Relaxed structures from a DFT study of the reaction SiH2Cl2(g) → SiHCl2* + H* (dissociative adsorption) at the two atoms of one dimer (bare Si and bare Si) on otherwise H-covered Si(001)-2×1

They can include metastable forms and reference structures, such as a clean host or a free molecule. Learned potentials proposed many of the starting structures, and made any amorphous part.

A slab (Cl2H48Si113), relaxed in r2SCAN+rVV10 with the first 64 atoms held:
163
Lattice="15.3748 0 0 0 15.3748 0 0 0 27.5" pbc="T T F"
H 1.922 0.789 6
H 5.766 0.789 6
H 9.609 0.789 6
H 13.453 0.789 6
H 1.922 3.055 6
H 5.766 3.055 6
H 9.609 3.055 6
H 13.453 3.055 6
H 1.922 4.633 6
H 5.766 4.633 6
H 9.609 4.633 6
H 13.453 4.633 6
H 1.922 6.899 6
H 5.766 6.899 6
H 9.609 6.899 6
H 13.453 6.899 6
H 1.922 8.476 6
H 5.766 8.476 6
H 9.609 8.476 6
H 13.453 8.476 6
H 1.922 10.742 6
H 5.766 10.742 6
H 9.609 10.742 6
H 13.453 10.742 6
H 1.922 12.32 6
H 5.766 12.32 6
H 9.609 12.32 6
H 13.453 12.32 6
H 1.922 14.586 6
H 5.766 14.586 6
H 9.609 14.586 6
H 13.453 14.586 6
Si 1.922 1.922 6.968
Si 5.766 1.922 6.968
Si 9.609 1.922 6.968
Si 13.453 1.922 6.968
Si 1.922 5.766 6.968
Si 5.766 5.766 6.968
Si 9.609 5.766 6.968
Si 13.453 5.766 6.968
Si 1.922 9.609 6.968
Si 5.766 9.609 6.968
Si 9.609 9.609 6.968
Si 13.453 9.609 6.968
Si 1.922 13.453 6.968
Si 5.766 13.453 6.968
Si 9.609 13.453 6.968
Si 13.453 13.453 6.968
Si 0 1.922 8.327
Si 3.844 1.922 8.327
Si 7.687 1.922 8.327
Si 11.531 1.922 8.327
Si 0 5.766 8.327
Si 3.844 5.766 8.327
Si 7.687 5.766 8.327
Si 11.531 5.766 8.327
Si 0 9.609 8.327
Si 3.844 9.609 8.327
Si 7.687 9.609 8.327
Si 11.531 9.609 8.327
Si 0 13.453 8.327
Si 3.844 13.453 8.327
Si 7.687 13.453 8.327
Si 11.531 13.453 8.327
Si 3.88 0 9.686
Si 7.656 0 9.685
Si 11.566 0 9.682
Si 15.346 0 9.681
Si 3.875 3.844 9.685
Si 7.648 3.843 9.681
Si 11.563 3.843 9.682
Si 15.338 3.845 9.685
Si 3.877 7.687 9.686
Si 7.661 7.687 9.688
Si 11.568 7.687 9.685
Si 15.343 7.687 9.684
Si 3.875 11.531 9.685
Si 7.648 11.532 9.681
Si 11.563 11.532 9.682
Si 15.338 11.53 9.685
Si 9.602 3.835 10.947
Si 9.602 11.539 10.947
Si 1.924 0 10.958
Si 9.612 0 10.956
Si 1.92 3.844 10.958
Si 1.923 7.687 10.961
Si 9.615 7.687 10.965
Si 1.92 11.53 10.958
Si 5.769 0 11.13
Si 13.458 0 11.119
Si 5.764 3.843 11.13
Si 13.448 3.848 11.128
Si 5.77 7.687 11.128
Si 13.457 7.687 11.127
Si 5.764 11.531 11.13
Si 13.448 11.527 11.128
Si 1.924 1.922 12.273
Si 9.616 1.921 12.27
Si 1.921 5.764 12.277
Si 9.642 5.754 12.27
Si 1.921 9.61 12.277
Si 9.642 9.621 12.271
Si 1.924 13.453 12.273
Si 9.616 13.454 12.27
Si 5.77 1.923 12.534
Si 13.457 1.92 12.519
Si 5.759 5.77 12.534
Si 13.437 5.768 12.532
Si 5.759 9.605 12.534
Si 13.437 9.607 12.532
Si 5.77 13.451 12.534
Si 13.457 13.455 12.519
Si 0.109 1.921 13.764
Si 3.735 1.922 13.77
Si 7.808 1.921 13.768
Si 11.432 1.924 13.759
Si 7.8 5.725 13.767
Si 0.097 5.763 13.758
Si 3.729 5.767 13.782
Si 11.418 5.828 13.796
Si 11.418 9.547 13.796
Si 0.097 9.612 13.758
Si 3.729 9.608 13.782
Si 7.8 9.649 13.767
Si 0.109 13.453 13.764
Si 3.735 13.453 13.77
Si 7.808 13.453 13.768
Si 11.432 13.451 13.759
Si 8.767 7.687 14.599
Si 0.716 0 14.985
Si 3.124 0 14.988
Si 8.419 0 14.987
Si 10.827 0 14.979
Si 0.709 3.845 14.984
Si 3.117 3.84 14.991
Si 8.458 3.827 14.995
Si 10.862 3.86 14.973
Si 0.69 7.687 14.973
Si 3.09 7.687 14.989
Si 0.709 11.529 14.984
Si 3.117 11.535 14.991
Si 8.458 11.548 14.995
Si 10.862 11.515 14.973
Si 11.013 7.688 15.236
H 0.181 0 16.378
H 3.659 0 16.382
H 7.884 0 16.381
H 11.363 0 16.373
H 0.174 3.843 16.377
H 3.645 3.832 16.388
H 7.922 3.832 16.387
H 11.379 3.836 16.375
H 0.159 7.687 16.368
H 3.57 7.688 16.397
H 0.174 11.531 16.377
H 3.645 11.544 16.388
H 7.923 11.542 16.387
H 11.379 11.539 16.375
H 7.992 7.685 16.495
Cl 5.856 6.005 17.378
Cl 5.857 9.368 17.376
Si 6.971 7.686 17.601
H 7.633 7.687 18.915

A slab (Cl2H48Si113), relaxed in r2SCAN+rVV10 with the first 64 atoms held:
163
Lattice="15.3748 0 0 0 15.3748 0 0 0 27.5" pbc="T T F"
H 1.922 0.789 6
H 5.766 0.789 6
H 9.609 0.789 6
H 13.453 0.789 6
H 1.922 3.055 6
H 5.766 3.055 6
H 9.609 3.055 6
H 13.453 3.055 6
H 1.922 4.633 6
H 5.766 4.633 6
H 9.609 4.633 6
H 13.453 4.633 6
H 1.922 6.899 6
H 5.766 6.899 6
H 9.609 6.899 6
H 13.453 6.899 6
H 1.922 8.476 6
H 5.766 8.476 6
H 9.609 8.476 6
H 13.453 8.476 6
H 1.922 10.742 6
H 5.766 10.742 6
H 9.609 10.742 6
H 13.453 10.742 6
H 1.922 12.32 6
H 5.766 12.32 6
H 9.609 12.32 6
H 13.453 12.32 6
H 1.922 14.586 6
H 5.766 14.586 6
H 9.609 14.586 6
H 13.453 14.586 6
Si 1.922 1.922 6.968
Si 5.766 1.922 6.968
Si 9.609 1.922 6.968
Si 13.453 1.922 6.968
Si 1.922 5.766 6.968
Si 5.766 5.766 6.968
Si 9.609 5.766 6.968
Si 13.453 5.766 6.968
Si 1.922 9.609 6.968
Si 5.766 9.609 6.968
Si 9.609 9.609 6.968
Si 13.453 9.609 6.968
Si 1.922 13.453 6.968
Si 5.766 13.453 6.968
Si 9.609 13.453 6.968
Si 13.453 13.453 6.968
Si 0 1.922 8.327
Si 3.844 1.922 8.327
Si 7.687 1.922 8.327
Si 11.531 1.922 8.327
Si 0 5.766 8.327
Si 3.844 5.766 8.327
Si 7.687 5.766 8.327
Si 11.531 5.766 8.327
Si 0 9.609 8.327
Si 3.844 9.609 8.327
Si 7.687 9.609 8.327
Si 11.531 9.609 8.327
Si 0 13.453 8.327
Si 3.844 13.453 8.327
Si 7.687 13.453 8.327
Si 11.531 13.453 8.327
Si 3.878 0 9.685
Si 7.657 0 9.685
Si 11.566 -0.001 9.683
Si 15.344 0 9.683
Si 3.873 3.844 9.684
Si 7.65 3.843 9.681
Si 11.566 3.843 9.683
Si 15.337 3.846 9.688
Si 3.875 7.687 9.684
Si 7.662 7.687 9.686
Si 11.569 7.687 9.685
Si 15.341 7.687 9.685
Si 3.873 11.532 9.683
Si 7.651 11.533 9.68
Si 11.566 11.532 9.682
Si 15.336 11.53 9.687
Si 9.606 3.835 10.947
Si 9.606 11.54 10.945
Si 1.923 0.001 10.959
Si 1.92 3.846 10.96
Si 1.921 7.687 10.96
Si 9.616 7.686 10.963
Si 1.918 11.532 10.958
Si 9.612 15.372 10.958
Si 5.768 -0.001 11.128
Si 13.456 0 11.124
Si 5.764 3.842 11.124
Si 13.448 3.852 11.135
Si 5.769 7.686 11.12
Si 13.456 7.687 11.132
Si 5.763 11.535 11.122
Si 13.448 11.524 11.135
Si 1.923 1.923 12.275
Si 9.617 1.92 12.269
Si 1.922 5.767 12.279
Si 9.647 5.753 12.27
Si 1.918 9.61 12.274
Si 9.649 9.621 12.263
Si 1.922 13.453 12.274
Si 9.614 13.451 12.274
Si 5.767 1.922 12.529
Si 13.456 1.922 12.524
Si 5.758 5.767 12.525
Si 13.436 5.773 12.544
Si 5.756 9.608 12.517
Si 13.435 9.603 12.543
Si 5.768 13.451 12.532
Si 13.454 13.453 12.525
Si 7.799 9.656 13.734
Si 0.11 1.923 13.768
Si 3.735 1.923 13.77
Si 7.804 1.917 13.76
Si 11.428 1.925 13.765
Si 7.799 5.724 13.75
Si 0.104 5.769 13.769
Si 3.734 5.768 13.778
Si 11.412 5.837 13.808
Si 11.411 9.54 13.806
Si 0.103 9.608 13.766
Si 3.731 9.612 13.768
Si 7.803 13.449 13.771
Si 11.427 13.447 13.767
Si 0.109 13.453 13.767
Si 3.735 13.454 13.768
Si 8.733 7.695 14.607
Si 0.718 0 14.986
Si 3.126 0.001 14.988
Si 8.414 -0.001 14.986
Si 10.822 -0.001 14.982
Si 0.716 3.847 14.988
Si 3.125 3.843 14.992
Si 8.446 3.823 14.986
Si 10.853 3.862 14.976
Si 0.714 7.69 14.989
Si 3.121 7.693 14.99
Si 0.715 11.529 14.986
Si 3.123 11.533 14.988
Si 8.443 11.536 14.996
Si 10.85 11.51 14.98
Si 10.989 7.69 15.259
H 7.779 7.822 16.229
H 0.184 0 16.381
H 3.662 0 16.382
H 7.877 0.005 16.38
H 11.355 0.001 16.377
H 0.183 3.842 16.382
H 3.66 3.841 16.387
H 7.891 3.822 16.373
H 11.36 3.837 16.382
H 0.185 7.69 16.384
H 3.651 7.707 16.385
H 0.182 11.532 16.381
H 3.661 11.53 16.381
H 7.885 11.502 16.38
H 11.364 11.533 16.383
H 8.949 6.039 17.481
Si 7.871 7.034 17.53
Cl 6.059 6.142 17.731
Cl 8.202 8.424 18.963

A slab (Cl2H48Si113), relaxed in r2SCAN+rVV10 with the first 64 atoms held:
163
Lattice="15.3748 0 0 0 15.3748 0 0 0 27.5" pbc="T T F"
H 1.922 0.789 6
H 5.766 0.789 6
H 9.609 0.789 6
H 13.453 0.789 6
H 1.922 3.055 6
H 5.766 3.055 6
H 9.609 3.055 6
H 13.453 3.055 6
H 1.922 4.633 6
H 5.766 4.633 6
H 9.609 4.633 6
H 13.453 4.633 6
H 1.922 6.899 6
H 5.766 6.899 6
H 9.609 6.899 6
H 13.453 6.899 6
H 1.922 8.476 6
H 5.766 8.476 6
H 9.609 8.476 6
H 13.453 8.476 6
H 1.922 10.742 6
H 5.766 10.742 6
H 9.609 10.742 6
H 13.453 10.742 6
H 1.922 12.32 6
H 5.766 12.32 6
H 9.609 12.32 6
H 13.453 12.32 6
H 1.922 14.586 6
H 5.766 14.586 6
H 9.609 14.586 6
H 13.453 14.586 6
Si 1.922 1.922 6.968
Si 5.766 1.922 6.968
Si 9.609 1.922 6.968
Si 13.453 1.922 6.968
Si 1.922 5.766 6.968
Si 5.766 5.766 6.968
Si 9.609 5.766 6.968
Si 13.453 5.766 6.968
Si 1.922 9.609 6.968
Si 5.766 9.609 6.968
Si 9.609 9.609 6.968
Si 13.453 9.609 6.968
Si 1.922 13.453 6.968
Si 5.766 13.453 6.968
Si 9.609 13.453 6.968
Si 13.453 13.453 6.968
Si 0 1.922 8.327
Si 3.844 1.922 8.327
Si 7.687 1.922 8.327
Si 11.531 1.922 8.327
Si 0 5.766 8.327
Si 3.844 5.766 8.327
Si 7.687 5.766 8.327
Si 11.531 5.766 8.327
Si 0 9.609 8.327
Si 3.844 9.609 8.327
Si 7.687 9.609 8.327
Si 11.531 9.609 8.327
Si 0 13.453 8.327
Si 3.844 13.453 8.327
Si 7.687 13.453 8.327
Si 11.531 13.453 8.327
Si 3.875 0 9.683
Si 7.653 0 9.684
Si 11.562 0 9.685
Si 15.34 0 9.686
Si 3.881 3.845 9.687
Si 7.653 3.843 9.682
Si 11.569 3.842 9.678
Si 15.345 3.844 9.684
Si 3.878 7.688 9.685
Si 7.648 7.688 9.685
Si 11.556 7.688 9.686
Si 15.342 7.688 9.684
Si 3.882 11.529 9.688
Si 7.653 11.531 9.683
Si 11.569 11.533 9.679
Si 15.345 11.531 9.684
Si 9.614 3.832 10.942
Si 9.615 11.54 10.945
Si 1.921 0 10.959
Si 9.608 0 10.959
Si 1.925 3.844 10.959
Si 1.922 7.688 10.959
Si 9.6 7.688 10.963
Si 1.925 11.53 10.959
Si 5.763 0 11.124
Si 13.449 0 11.129
Si 13.455 3.84 11.123
Si 5.77 3.851 11.135
Si 5.762 7.688 11.134
Si 13.448 7.688 11.121
Si 5.771 11.523 11.136
Si 13.455 11.535 11.124
Si 1.921 1.922 12.274
Si 9.606 1.922 12.272
Si 1.924 5.766 12.275
Si 9.574 5.751 12.262
Si 1.923 9.609 12.276
Si 9.573 9.623 12.268
Si 1.921 13.453 12.274
Si 9.606 13.452 12.272
Si 5.763 1.922 12.524
Si 13.45 1.923 12.532
Si 5.779 5.772 12.544
Si 13.459 5.767 12.519
Si 5.781 9.602 12.547
Si 13.457 9.609 12.522
Si 5.764 13.453 12.525
Si 13.449 13.452 12.532
Si 11.419 5.726 13.745
Si 0.108 1.922 13.768
Si 3.734 1.923 13.768
Si 7.792 1.925 13.764
Si 11.415 1.924 13.77
Si 0.11 5.765 13.769
Si 3.737 5.769 13.77
Si 7.808 5.825 13.799
Si 0.109 9.61 13.77
Si 3.737 9.607 13.77
Si 7.808 9.552 13.807
Si 11.42 9.653 13.752
Si 7.793 13.449 13.764
Si 0.108 13.453 13.768
Si 3.734 13.452 13.767
Si 11.415 13.45 13.769
Si 10.481 7.689 14.588
Si 0.717 0 14.987
Si 3.126 0 14.986
Si 8.397 0 14.981
Si 10.805 0 14.987
Si 0.718 3.843 14.988
Si 3.126 3.846 14.987
Si 10.775 3.837 14.994
Si 8.369 3.86 14.978
Si 0.714 7.687 14.989
Si 3.123 7.687 14.992
Si 0.717 11.532 14.989
Si 3.126 11.53 14.987
Si 8.371 11.518 14.986
Si 10.778 11.542 15.001
Si 8.24 7.685 15.229
H 0.181 0 16.381
H 3.659 0 16.381
H 7.863 0 16.376
H 11.34 0 16.381
H 0.18 3.846 16.381
H 3.658 3.843 16.382
H 7.854 3.836 16.381
H 11.328 3.867 16.381
H 0.172 7.685 16.381
H 3.652 7.687 16.387
H 0.18 11.53 16.382
H 3.658 11.533 16.382
H 11.343 11.522 16.382
H 7.846 11.55 16.384
Cl 11.923 7.655 17.139
H 9.379 6.698 18.115
Si 10.36 7.724 18.498
Cl 9.522 9.573 18.459
H 10.971 7.502 19.819
